Relaxed point defects in Ba3SrO4 (Pm-3m)

Each is one defect in a periodic cell, named by the atoms that it adds and removes. Nearby atoms may have rearranged, and its site needn't be the most stable one. Unless it was free, the lattice is the bulk crystal's, which may come from another functional.

One interstitial H atom (Ba18HO24Sr6, charge +1), relaxed in r2SCAN:
49
Lattice="-5.4619 -5.4619 5.4619 -5.4619 5.4619 5.4619 -5.4619 0 -10.9238" pbc="T T T"
O -5.382 -0.045 -8.103
Ba -8.23 -2.739 -5.563
Sr -5.45 0.036 -5.579
O -7.934 -0.022 -5.454
Ba -8.266 2.76 -5.524
O -10.91 -2.846 -5.434
O -10.925 2.66 -5.436
Ba -11.24 -2.835 -2.802
O -8.288 -2.656 -2.763
Ba -8.055 0.266 -2.8
Ba -10.993 2.73 -2.769
O -8.263 2.84 -2.781
O -10.698 -0.176 -2.666
Ba -2.725 0.004 -2.725
H -8.976 -1.991 -2.626
O -5.398 -0.027 -2.537
Sr -10.878 -0.012 -0.157
Sr -5.523 0.009 -0.072
O -10.908 -2.85 -0.033
O -5.476 -2.833 0.01
Ba -8.218 -2.723 0.038
O -13.367 -0.017 -0.008
O -8.042 -0.022 -0.01
O -2.565 -0.011 0.046
Sr -0.088 -0.007 -0.029
O -10.916 2.583 -0.018
O -5.485 2.594 -0.005
Ba -8.224 2.756 -0.026
Ba -10.928 -2.674 2.67
O -8.269 -2.702 2.676
Ba -5.528 -2.742 2.723
O -2.796 -2.734 2.703
Ba -13.623 -0.013 2.678
Ba -8.168 0.031 2.736
Ba -2.808 -0.031 2.726
Ba -10.92 2.724 2.664
Ba -5.543 2.713 2.708
O -2.878 2.734 2.678
O -8.312 2.759 2.687
O -10.872 -0.007 2.976
O -5.433 -0.041 2.962
Ba -8.294 -2.727 5.393
Sr -10.997 0.047 5.425
Ba -8.249 2.719 5.429
O -13.508 0.003 5.469
O -7.993 -0.025 5.519
Sr -5.506 -0.026 5.479
Ba -8.239 0.008 8.182
O -10.873 -0.031 8.379

One interstitial H atom (Ba18HO24Sr6, charge -1), loosely relaxed in r2SCAN:
49
Lattice="-5.4619 -5.4619 5.4619 -5.4619 5.4619 5.4619 -5.4619 0 -10.9238" pbc="T T T"
O -5.487 0 -7.965
O -10.806 -3.172 -5.578
Sr -10.757 0.16 -5.6
Ba -8.155 -2.769 -5.527
Sr -5.432 0.005 -5.497
Ba -8.093 2.739 -5.508
O -8.307 -0.027 -5.422
O -2.9 0.007 -5.413
H -12.048 -1.154 -4.332
Ba -10.904 -2.679 -2.855
O -8.166 -2.72 -2.782
O -8.145 2.743 -2.759
Ba -8.205 0.006 -2.709
Ba -2.741 0.02 -2.709
Ba -10.884 2.729 -2.745
O -5.504 0.008 -2.537
O -10.836 0.124 -2.316
O -10.912 -2.75 0.026
Ba -8.191 -2.713 -0.038
O -5.508 -2.658 -0.005
O -13.717 -0.058 0.024
Sr -10.89 -0.004 0.042
Sr -5.437 0.005 -0.033
O -2.946 -0.008 0.018
Ba -8.193 2.725 -0.027
O -5.49 2.723 -0.012
O -10.919 2.793 0.04
O -8.319 0.009 0.086
Ba -5.418 2.734 2.626
Ba -5.409 -2.775 2.687
Ba -10.886 -2.728 2.737
O -8.143 -2.719 2.688
Ba -13.699 0.015 2.715
Ba -2.666 -0.004 2.66
Ba -10.906 2.739 2.713
O -8.164 2.745 2.689
Ba -8.205 0.004 2.762
O -2.775 2.648 2.77
O -11.016 0.004 2.859
O -5.49 -0.032 2.887
Ba -8.085 -2.697 5.425
Sr -10.978 0.003 5.408
O -8.628 0.127 5.389
Ba -8.187 2.726 5.417
O -5.464 2.659 5.459
Ba -8.095 -0.021 8.08
O -8.148 2.724 8.147
O -10.963 -0.065 8.263
Sr -10.785 -0.084 10.769

One interstitial H atom (Ba18HO24Sr6, atomic moments summing to 0.4 μB), relaxed in r2SCAN:
49
Lattice="-5.4619 -5.4619 5.4619 -5.4619 5.4619 5.4619 -5.4619 0 -10.9238" pbc="T T T"
O -5.515 0.036 -7.899
Sr -10.824 0.321 -5.554
Ba -8.106 -2.735 -5.502
Ba -8.105 2.77 -5.489
O -8.411 0.009 -5.418
Sr -5.411 0.01 -5.438
O -2.924 0.028 -5.389
H -11.142 -2.289 -5.239
O -8.184 -2.713 -2.785
O -8.154 2.749 -2.779
Ba -10.904 -2.719 -2.671
Ba -5.444 -2.715 -2.728
Ba -8.249 0.015 -2.724
Ba -2.744 0.026 -2.695
Ba -10.893 2.783 -2.714
O -5.533 0.029 -2.551
O -10.933 0.119 -2.375
Sr -5.489 0.018 -0.063
O -10.924 -2.659 0.015
Ba -8.182 -2.706 -0.01
O -5.514 -2.639 0.019
O -13.805 -0.015 0.037
Sr -10.868 0.033 0.034
O -3.018 0.037 0.044
Ba -8.186 2.745 -0.023
O -5.482 2.789 -0.008
O -8.346 0.023 0.08
O -10.937 2.815 0.053
Ba -5.423 -2.731 2.645
Ba -5.442 2.769 2.638
Ba -10.918 -2.708 2.705
O -8.14 -2.716 2.714
Ba -13.698 0.027 2.739
Ba -2.72 0.006 2.713
O -2.722 2.701 2.714
O -8.151 2.75 2.69
Ba -8.204 0.015 2.784
O -11.01 0.023 2.904
O -5.507 0.009 2.968
Sr -5.363 5.311 5.349
O -5.397 -3.216 5.396
Ba -8.255 -2.718 5.435
Sr -10.96 0.025 5.41
Ba -8.212 2.782 5.429
O -8.549 0.117 5.474
O -5.479 2.781 5.478
Ba -8.118 -0.013 8.115
O -8.16 2.728 8.159
O -10.965 -0.016 8.333

N in place of one O atom (Ba18NO23Sr6, charge -1), loosely relaxed in r2SCAN:
48
Lattice="-5.4619 -5.4619 5.4619 -5.4619 5.4619 5.4619 -5.4619 0 -10.9238" pbc="T T T"
Sr -5.506 0.047 -10.842
O -5.452 -0.005 -8.359
Ba -8.186 0.017 -8.166
O -7.931 -0.01 -5.499
Ba -8.285 -2.741 -5.395
Sr -5.488 0.008 -5.4
Ba -8.275 2.765 -5.408
O -10.857 0 -2.974
O -5.416 -0.001 -2.883
O -8.27 -2.701 -2.654
Ba -5.517 -2.721 -2.703
Ba -13.662 0.016 -2.697
Ba -8.19 0.014 -2.739
Ba -2.73 0.02 -2.731
Ba -10.996 2.718 -2.657
O -8.271 2.73 -2.658
Ba -5.517 2.756 -2.71
Ba -11.001 -2.69 -2.646
O -10.882 -2.87 0.016
O -5.458 -2.826 -0.006
Ba -8.224 -2.72 0.034
N -13.445 -0.004 -0.04
O -7.929 -0.008 -0.042
Sr -5.455 0.044 0.037
O -2.58 -0.006 -0.042
O -5.459 2.64 -0.004
O -10.886 2.712 0.015
Ba -8.222 2.742 0.03
Sr -11.011 0.049 0.083
O -5.427 -0.005 2.546
O -10.861 0.005 2.626
Ba -13.686 0.017 2.728
Ba -8.186 0.018 2.719
O -2.807 2.722 2.741
O -8.257 -2.712 2.77
Ba -5.498 -2.729 2.761
O -2.807 -2.694 2.753
O -8.256 2.749 2.773
Ba -5.493 2.753 2.779
O -7.997 -0.007 5.37
O -5.501 -2.802 5.454
Ba -8.238 -2.707 5.499
O -13.433 -0.008 5.466
Sr -10.961 0.038 5.474
Sr -5.533 0.033 5.496
O -5.496 2.621 5.458
Ba -8.235 2.733 5.505
O -10.909 -0.006 7.976

N in place of one O atom (Ba18NO23Sr6, charge +1), loosely relaxed in r2SCAN:
48
Lattice="-5.4619 -5.4619 5.4619 -5.4619 5.4619 5.4619 -5.4619 0 -10.9238" pbc="T T T"
O -8.036 -2.571 -8.197
O -5.584 0.032 -8.116
O -9.698 -4.256 -5.987
O -8.552 0.077 -5.45
Sr -5.362 0.139 -5.481
O -2.918 0.062 -5.535
Ba -7.966 -2.55 -5.375
Ba -8.209 2.892 -5.426
Sr -11.025 0.294 -5.349
Sr -11.249 5.13 -5.126
O -5.524 0.012 -3.013
O -11.017 0.018 -2.877
O -13.545 -2.651 -2.711
Ba -5.406 -2.671 -2.69
O -8.121 -2.649 -2.651
Ba -2.776 0.046 -2.74
Ba -8.192 0.079 -2.75
O -8.091 2.816 -2.677
Ba -10.906 -2.661 -2.613
Ba -10.87 2.73 -2.602
O -10.916 -2.692 -0.062
N -14.272 0.054 -0.051
O -8.283 0.037 -0.041
O -2.88 0.027 -0.023
O -10.847 2.597 0.033
O -5.397 2.62 -0.015
O -5.458 -2.788 0.075
Ba -8.105 -2.681 0.066
Sr -5.455 0.026 0.105
Sr -10.746 0.056 0.071
Ba -8.112 2.806 0.053
O -10.957 0.013 2.55
O -5.523 -0.025 2.572
Ba -10.912 -2.715 2.727
Ba -8.163 0.02 2.749
Ba -13.686 0.092 2.706
Ba -5.403 -2.865 2.826
Ba -2.856 0.071 2.846
O -8.108 2.776 2.818
Ba -5.465 2.834 2.798
O -8.036 -2.708 2.877
O -8.277 0.002 5.398
Sr -10.93 0.065 5.366
Ba -8.332 -2.692 5.538
Ba -8.283 2.733 5.53
O -5.526 2.668 5.517
O -11.081 -0.054 7.713
Ba -8.342 0.121 8.234

N in place of one O atom (Ba18NO23Sr6, charge +3, atomic moments summing to 1.5 μB), loosely relaxed in r2SCAN:
48
Lattice="-5.4619 -5.4619 5.4619 -5.4619 5.4619 5.4619 -5.4619 0 -10.9238" pbc="T T T"
O -5.553 0.045 -8.507
O -8.173 -2.636 -8.014
O -8.367 0.14 -5.505
Sr -5.375 0.129 -5.398
Ba -8.168 2.694 -5.398
Ba -7.918 -2.364 -5.35
O -10.968 0.009 -2.988
O -5.549 0.019 -3.001
O -8.2 -2.674 -2.669
Ba -2.844 0.048 -2.726
Ba -8.234 0.084 -2.68
Ba -10.923 2.756 -2.652
Ba -10.931 -2.675 -2.608
Ba -5.485 -2.703 -2.634
O -13.623 -2.613 -2.609
O -8.174 2.826 -2.646
O -14.704 0.842 -0.35
O -8.282 -5.394 -0.055
O -10.928 -2.748 -0.059
O -2.851 0.022 -0.032
N -13.694 0.126 -0.039
O -8.276 0.062 -0.021
O -10.893 2.701 0.034
O -5.456 2.702 -0.011
O -5.517 -2.845 0.121
Ba -8.197 -2.635 0.11
Sr -10.77 0.093 0.091
Sr -5.538 0.061 0.084
Ba -8.194 2.779 0.112
O -11.012 0.034 2.517
O -5.524 -0.014 2.518
Ba -2.822 0.068 2.72
Ba -5.453 -2.774 2.755
Ba -10.987 -2.667 2.755
Ba -8.216 0.022 2.783
Ba -13.759 0.078 2.819
Ba -5.506 2.78 2.765
O -8.103 -2.704 2.912
O -8.176 2.786 2.893
O -7.983 -0.01 5.418
Ba -8.404 -2.697 5.519
Sr -11.151 0.042 5.491
Sr -5.496 0.321 5.486
Ba -8.36 2.7 5.523
O -5.512 2.749 5.49
Sr -5.896 5.114 5.52
O -11.035 -0.009 7.901
Ba -8.222 0.042 8

N in place of one O atom (Ba18NO23Sr6, atomic moments summing to 0.7 μB), relaxed in r2SCAN:
48
Lattice="-5.4619 -5.4619 5.4619 -5.4619 5.4619 5.4619 -5.4619 0 -10.9238" pbc="T T T"
Sr -5.506 0.046 -10.834
O -5.451 -0.003 -8.313
O -8.215 -2.704 -8.138
O -8.216 2.749 -8.145
O -10.906 -2.848 -5.459
O -8.089 -0.009 -5.483
O -10.904 2.62 -5.465
Ba -8.195 -2.748 -5.434
Sr -10.919 0.049 -5.417
Sr -5.521 0.054 -5.429
Ba -8.195 2.79 -5.436
O -10.869 -0.002 -2.932
O -5.433 -0.006 -2.95
Ba -10.939 -2.696 -2.699
O -8.213 -2.705 -2.693
Ba -5.487 -2.714 -2.695
Ba -8.185 0.025 -2.724
Ba -2.729 0.024 -2.714
Ba -10.933 2.734 -2.699
O -8.211 2.753 -2.69
Ba -5.487 2.75 -2.695
O -10.906 -2.863 -0.008
O -5.45 -2.837 -0.01
N -13.585 -0.014 -0.024
O -8.048 -0.006 -0.035
O -2.576 -0.01 -0.02
O -10.903 2.597 -0.005
O -5.45 2.603 -0.012
Ba -8.216 -2.712 0.051
Sr -5.512 0.046 0.06
Sr -10.876 0.053 0.082
Ba -8.21 2.752 0.051
O -5.424 -0.01 2.526
O -10.876 -0.004 2.57
Ba -8.171 0.025 2.743
Ba -2.731 0.026 2.726
O -8.217 -2.71 2.773
Ba -5.474 -2.737 2.782
Ba -13.667 0.025 2.815
O -8.217 2.755 2.776
Ba -5.472 2.768 2.778
O -7.974 -0.012 5.388
Ba -8.218 -2.72 5.492
O -13.47 -0.004 5.474
Sr -10.977 0.057 5.494
Ba -8.217 2.753 5.492
O -10.901 -0.005 7.945
Ba -8.189 0.026 8.094

N in place of one O atom (Ba18NO23Sr6, charge +2, atomic moments summing to 0.7 μB), loosely relaxed in r2SCAN:
48
Lattice="-5.4619 -5.4619 5.4619 -5.4619 5.4619 5.4619 -5.4619 0 -10.9238" pbc="T T T"
O -8.161 -2.692 -8.071
O -5.523 0.052 -7.924
Ba -8.175 -2.58 -5.565
Sr -5.417 0.029 -5.475
O -2.862 0.067 -5.457
Ba -8.218 2.723 -5.492
O -10.947 -2.545 -5.397
Sr -10.93 -0.005 -5.375
O -8.255 0.054 -5.359
O -10.946 2.916 -5.413
Ba -11.033 -2.748 -2.75
O -13.564 -2.694 -2.726
Ba -2.773 0.026 -2.717
Ba -8.14 0.224 -2.723
Ba -10.945 2.804 -2.729
O -8.168 2.787 -2.735
Ba -13.668 0.03 -2.637
O -10.805 0 -2.608
O -5.515 0.019 -2.539
Sr -10.628 -0.032 -0.098
Sr -5.452 -0.004 -0.054
O -10.853 -2.608 0.008
O -5.463 -2.587 0.045
O -8.13 0.026 0.025
Sr -0.278 0.014 -0.034
Ba -8.123 2.784 0.05
Ba -8.115 -2.727 0.116
O -12.969 0.012 0.12
O -2.858 0.064 0.067
N -14.297 0.231 0.142
O -10.931 2.87 0.083
O -5.463 2.875 0.056
O -8.175 -2.696 2.625
Ba -10.867 -2.637 2.712
Ba -2.816 0.044 2.742
Ba -10.786 2.723 2.724
O -8.266 2.744 2.746
Ba -5.427 -2.713 2.773
Ba -13.64 -0.126 2.806
Ba -8.129 0.026 2.811
Ba -5.44 2.777 2.753
O -10.934 0.077 3.047
O -5.501 0.065 3.045
Ba -8.225 -2.661 5.435
Sr -10.864 0.016 5.517
Ba -8.198 2.732 5.49
O -8.291 0.058 5.619
O -11.045 0.04 8.314
